Relaxed structures: Cmcm BaCu4S3(010) on P4/nmm NdOCl(001)

2 cells of BaCu4S3(010) on 5 of NdOCl(001), with [100] along [100]; the film is strained by +2.6% and +0.0% in the plane and −1.9% along its normal. The learned potential PET-MAD placed the film on the substrate, for up to three pairs of terminations. DFT then relaxed up to 6 Å on each side of the interface, with the rest of the substrate held and the rest of the film rigid, and the same atoms of each slab alone.

The interface (16 Ba, 30 Cl, 64 Cu, 30 Nd, 30 O and 48 S atoms), relaxed in r2SCAN+rVV10:
218
Lattice="4.0312 0 0 0 20.1559 0 0 0 61.44" pbc="T T F"
Cl 2.015 0.002 6.585
Cl 2.015 4.033 6.585
Cl 2.015 8.064 6.585
Cl 2.015 12.095 6.585
Cl 2.015 16.127 6.585
Nd 0.002 2.016 8.022
Nd 0.002 6.047 8.022
Nd 0.002 10.078 8.022
Nd 0.002 14.109 8.022
Nd 0.002 18.14 8.022
O 0.005 0.001 9.268
O 2.02 2.016 9.265
O 0.005 4.033 9.268
O 2.02 6.048 9.265
O 0.005 8.064 9.268
O 2.02 10.079 9.265
O 0.005 12.095 9.268
O 2.02 14.11 9.265
O 0.005 16.126 9.268
O 2.02 18.141 9.265
Nd 2.018 0.002 10.505
Nd 2.018 4.033 10.505
Nd 2.018 8.064 10.505
Nd 2.018 12.095 10.505
Nd 2.018 16.126 10.505
Cl 0 2.016 11.897
Cl 0 6.047 11.897
Cl 0 10.078 11.897
Cl 0 14.109 11.897
Cl 0 18.14 11.897
Cl 2.016 0 13.629
Cl 2.016 4.031 13.629
Cl 2.016 8.062 13.629
Cl 2.016 12.094 13.629
Cl 2.016 16.125 13.629
Nd 0 2.016 14.96
Nd 0 6.047 14.96
Nd 0 10.078 14.96
Nd 0 14.109 14.96
Nd 0 18.14 14.96
O 0 0 16.145
O 2.016 2.016 16.145
O 0 4.031 16.145
O 2.016 6.047 16.145
O 0 8.062 16.145
O 2.016 10.078 16.145
O 0 12.094 16.145
O 2.016 14.109 16.145
O 0 16.125 16.145
O 2.016 18.14 16.145
Nd 2.016 0 17.331
Nd 2.016 4.031 17.331
Nd 2.016 8.062 17.331
Nd 2.016 12.094 17.331
Nd 2.016 16.125 17.331
Cl 0 2.016 18.662
Cl 0 6.047 18.662
Cl 0 10.078 18.662
Cl 0 14.109 18.662
Cl 0 18.14 18.662
Cl 2.016 0 20.394
Cl 2.016 4.031 20.394
Cl 2.016 8.062 20.394
Cl 2.016 12.094 20.394
Cl 2.016 16.125 20.394
Nd 0.004 6.057 21.735
Nd 0.006 10.063 21.723
Nd 0.006 14.122 21.722
Nd 0.004 18.128 21.734
Nd 0.004 2.015 21.754
O 2.019 2.014 22.946
O 0.004 4.044 22.924
O 2.02 6.062 22.915
O 0.005 8.066 22.946
O 2.022 10.059 22.916
O 0.007 12.093 22.866
O 2.022 14.127 22.915
O 0.005 16.119 22.946
O 2.02 18.122 22.914
O 0.004 20.141 22.923
Nd 2.02 4.069 24.11
Nd 2.021 8.056 24.132
Nd 2.023 12.094 24.051
Nd 2.021 16.129 24.132
Nd 2.02 20.115 24.109
Cl 0.003 2.014 25.444
Cl 0.008 6.058 25.513
Cl 0.018 10.21 25.52
Cl 0.018 13.971 25.524
Cl 0.008 18.126 25.513
Ba 0.072 12.054 28.357
Ba 0.086 1.975 28.526
S 2.098 4.226 28.847
S 2.085 9.812 28.837
S 2.085 14.293 28.848
S 2.097 19.879 28.835
Cu 0.082 5.099 29.451
Cu 0.069 8.969 29.471
Cu 0.069 15.143 29.462
Cu 0.081 19.013 29.459
S 0.075 7.024 30.571
S 0.074 17.082 30.57
Cu 2.122 10.779 30.932
Cu 2.119 13.3 30.937
Cu 2.12 0.677 30.964
Cu 2.116 3.245 30.973
Cu 2.09 5.766 30.977
Cu 2.082 8.27 30.98
Cu 2.081 15.808 30.969
Cu 2.087 18.312 30.99
S 0.086 12.053 31.64
S 0.088 1.976 31.697
Cu 0.101 4.292 32.277
Cu 0.102 9.77 32.292
Cu 0.101 14.338 32.291
Cu 0.102 19.818 32.278
S 2.116 5.004 33.092
S 2.116 9.03 33.093
S 2.116 15.082 33.092
S 2.116 19.107 33.093
Ba 2.115 1.979 34.5
Ba 0.1 7.017 34.514
Ba 2.115 12.057 34.5
Ba 0.1 17.095 34.514
S 0.101 3.992 35.923
S 0.099 10.043 35.919
S 0.101 14.07 35.923
S 0.099 20.121 35.919
Cu 2.117 4.752 36.68
Cu 2.114 9.281 36.677
Cu 2.117 14.83 36.68
Cu 2.114 19.359 36.677
S 2.115 7.017 37.191
S 2.115 17.095 37.191
Cu 0.098 0.748 38.036
Cu 0.103 3.203 38.034
Cu 0.098 5.787 37.978
Cu 0.103 8.244 37.981
Cu 0.098 10.826 38.036
Cu 0.103 13.281 38.034
Cu 0.098 15.865 37.978
Cu 0.103 18.322 37.981
S 2.115 1.977 38.824
S 2.115 12.055 38.824
Cu 2.115 4.245 39.337
Cu 2.116 9.786 39.335
Cu 2.115 14.323 39.337
Cu 2.116 19.864 39.335
S 0.1 5.004 40.094
S 0.1 9.03 40.094
S 0.1 15.082 40.094
S 0.1 19.107 40.094
Ba 0.1 1.979 41.502
Ba 2.116 7.017 41.516
Ba 0.1 12.057 41.502
Ba 2.116 17.095 41.516
S 2.116 3.992 42.925
S 2.115 10.043 42.92
S 2.116 14.07 42.925
S 2.115 20.121 42.92
Cu 0.101 4.752 43.682
Cu 0.099 9.281 43.678
Cu 0.101 14.83 43.682
Cu 0.099 19.359 43.678
S 0.099 7.017 44.193
S 0.099 17.095 44.193
Cu 2.113 0.748 45.038
Cu 2.118 3.203 45.035
Cu 2.113 5.787 44.98
Cu 2.119 8.244 44.983
Cu 2.113 10.826 45.038
Cu 2.118 13.281 45.035
Cu 2.113 15.865 44.98
Cu 2.119 18.322 44.983
S 0.1 1.977 45.826
S 0.1 12.055 45.826
Cu 0.1 4.245 46.338
Cu 0.1 9.786 46.337
Cu 0.1 14.323 46.338
Cu 0.1 19.864 46.337
S 2.116 5.004 47.096
S 2.116 9.03 47.096
S 2.116 15.082 47.096
S 2.116 19.107 47.096
Ba 2.115 1.979 48.504
Ba 0.1 7.017 48.518
Ba 2.115 12.057 48.504
Ba 0.1 17.095 48.518
S 0.101 3.992 49.927
S 0.099 10.043 49.922
S 0.101 14.07 49.927
S 0.099 20.121 49.922
Cu 2.116 4.725 50.742
Cu 2.114 9.305 50.735
Cu 2.116 14.803 50.742
Cu 2.114 19.383 50.735
S 2.113 7.017 51.353
S 2.113 17.095 51.353
Cu 0.088 0.73 52.041
Cu 0.09 3.223 52.044
Cu 0.088 10.808 52.041
Cu 0.09 13.301 52.044
Cu 0.103 5.745 52.067
Cu 0.103 8.288 52.067
Cu 0.103 15.823 52.067
Cu 0.103 18.366 52.067
S 2.107 1.978 52.404
S 2.107 12.056 52.404
Cu 2.109 0.002 53.473
Cu 2.105 3.952 53.475
Cu 2.109 10.08 53.473
Cu 2.105 14.03 53.475
S 0.093 4.793 54.158
S 0.095 9.245 54.154
S 0.093 14.87 54.158
S 0.095 19.323 54.154
Ba 2.11 7.019 54.596
Ba 2.11 17.097 54.596

The strained slab of Cmcm BaCu4S3(010) alone (16 Ba, 64 Cu and 48 S atoms), relaxed in r2SCAN+rVV10:
128
Lattice="4.0312 0 0 0 20.1559 0 0 0 40.32" pbc="T T F"
Ba 0.14 1.975 7.068
Ba 0.14 12.053 7.068
S 2.155 4.2 7.503
S 2.156 9.829 7.503
S 2.155 14.278 7.503
S 2.156 19.907 7.503
Cu 0.139 5.049 8.157
Cu 0.14 8.98 8.158
Cu 0.139 15.127 8.157
Cu 0.14 19.058 8.158
S 0.14 7.014 9.216
S 0.14 17.092 9.216
Cu 2.152 0.706 9.607
Cu 2.157 3.244 9.607
Cu 2.155 5.764 9.633
Cu 2.156 8.263 9.634
Cu 2.152 10.783 9.607
Cu 2.157 13.322 9.607
Cu 2.155 15.842 9.633
Cu 2.156 18.341 9.634
S 0.14 1.975 10.296
S 0.14 12.053 10.296
Cu 0.14 4.275 10.933
Cu 0.139 9.751 10.931
Cu 0.14 14.353 10.933
Cu 0.139 19.829 10.931
S 2.155 5.002 11.743
S 2.155 9.027 11.744
S 2.155 15.08 11.743
S 2.155 19.105 11.744
Ba 2.155 1.976 13.151
Ba 0.14 7.014 13.166
Ba 2.155 12.054 13.151
Ba 0.14 17.092 13.166
S 0.141 3.99 14.574
S 0.139 10.04 14.57
S 0.141 14.068 14.574
S 0.139 20.118 14.57
Cu 2.157 4.749 15.331
Cu 2.154 9.279 15.328
Cu 2.157 14.827 15.331
Cu 2.154 19.357 15.328
S 2.155 7.015 15.842
S 2.155 17.093 15.842
Cu 0.138 5.785 16.63
Cu 0.143 8.241 16.633
Cu 0.138 15.863 16.63
Cu 0.143 18.319 16.633
Cu 0.138 0.745 16.687
Cu 0.142 3.2 16.685
Cu 0.138 10.823 16.687
Cu 0.142 13.278 16.685
S 2.155 1.974 17.475
S 2.155 12.052 17.475
Cu 2.155 4.242 17.988
Cu 2.156 9.784 17.986
Cu 2.155 14.32 17.988
Cu 2.156 19.861 17.986
S 0.14 5.002 18.745
S 0.14 9.027 18.745
S 0.14 15.08 18.745
S 0.14 19.105 18.745
Ba 0.14 1.976 20.153
Ba 2.156 7.014 20.167
Ba 0.14 12.054 20.153
Ba 2.156 17.092 20.167
S 2.156 3.99 21.576
S 2.155 10.04 21.571
S 2.156 14.068 21.576
S 2.155 20.118 21.571
Cu 0.141 4.749 22.333
Cu 0.139 9.279 22.33
Cu 0.141 14.827 22.333
Cu 0.139 19.357 22.33
S 0.139 7.015 22.844
S 0.139 17.093 22.844
Cu 2.153 5.785 23.631
Cu 2.159 8.241 23.634
Cu 2.153 15.863 23.631
Cu 2.159 18.319 23.634
Cu 2.153 0.745 23.689
Cu 2.158 3.2 23.687
Cu 2.153 10.823 23.689
Cu 2.158 13.278 23.687
S 0.139 1.974 24.477
S 0.139 12.052 24.477
Cu 0.139 4.242 24.99
Cu 0.14 9.784 24.988
Cu 0.139 14.32 24.99
Cu 0.14 19.861 24.988
S 2.155 5.002 25.747
S 2.155 9.027 25.747
S 2.155 15.08 25.747
S 2.155 19.105 25.747
Ba 2.155 1.976 27.155
Ba 0.14 7.014 27.169
Ba 2.155 12.054 27.155
Ba 0.14 17.092 27.169
S 0.141 3.99 28.578
S 0.139 10.04 28.573
S 0.141 14.068 28.578
S 0.139 20.118 28.573
Cu 2.156 4.722 29.394
Cu 2.154 9.303 29.387
Cu 2.156 14.8 29.394
Cu 2.154 19.381 29.387
S 2.152 7.014 30.004
S 2.152 17.092 30.004
Cu 0.128 0.728 30.692
Cu 0.13 3.221 30.695
Cu 0.142 5.743 30.718
Cu 0.143 8.286 30.718
Cu 0.128 10.806 30.692
Cu 0.13 13.299 30.695
Cu 0.142 15.821 30.718
Cu 0.143 18.363 30.718
S 2.147 1.975 31.055
S 2.147 12.053 31.055
Cu 2.148 -0.001 32.124
Cu 2.145 3.949 32.126
Cu 2.148 10.077 32.124
Cu 2.145 14.027 32.126
S 0.133 4.79 32.809
S 0.135 9.242 32.805
S 0.133 14.868 32.809
S 0.135 19.32 32.805
Ba 2.15 7.017 33.247
Ba 2.15 17.094 33.247
